Relaxed point defects in MgTeSb3Sc3 (P4/mmm)

Each is one defect in a periodic cell, named by the atoms that it adds and removes. Nearby atoms may have rearranged, and its site needn't be the most stable one. Unless it was free, the lattice is the bulk crystal's, which may come from another functional.

One interstitial H atom (HMg2Sb6Sc6Te2), relaxed in r2SCAN with the lattice free:
17
Lattice="-4.1951 -4.1502 0 0 8.3004 0 0 20.751 -11.8926" pbc="T T T"
H -4.192 18.779 -9.433
Sb -4.192 12.822 -8.946
Sc -1.855 14.629 -8.925
Sb -4.192 16.436 -8.946
Sc -2.334 18.779 -8.925
Sc -4.192 8.396 -5.982
Sb -2.109 10.479 -6.007
Sc -4.192 12.561 -5.982
Sb -2.081 14.629 -6.007
Sc -2.097 6.328 -3.09
Sc -2.092 10.479 -3.09
Sb -4.192 4.249 -3.03
Sb -4.192 8.408 -3.03
Te -2.138 -1.972 -0.054
Mg -4.192 0.151 -0.065
Te -2.051 2.178 -0.054
Mg -4.192 4.205 -0.065
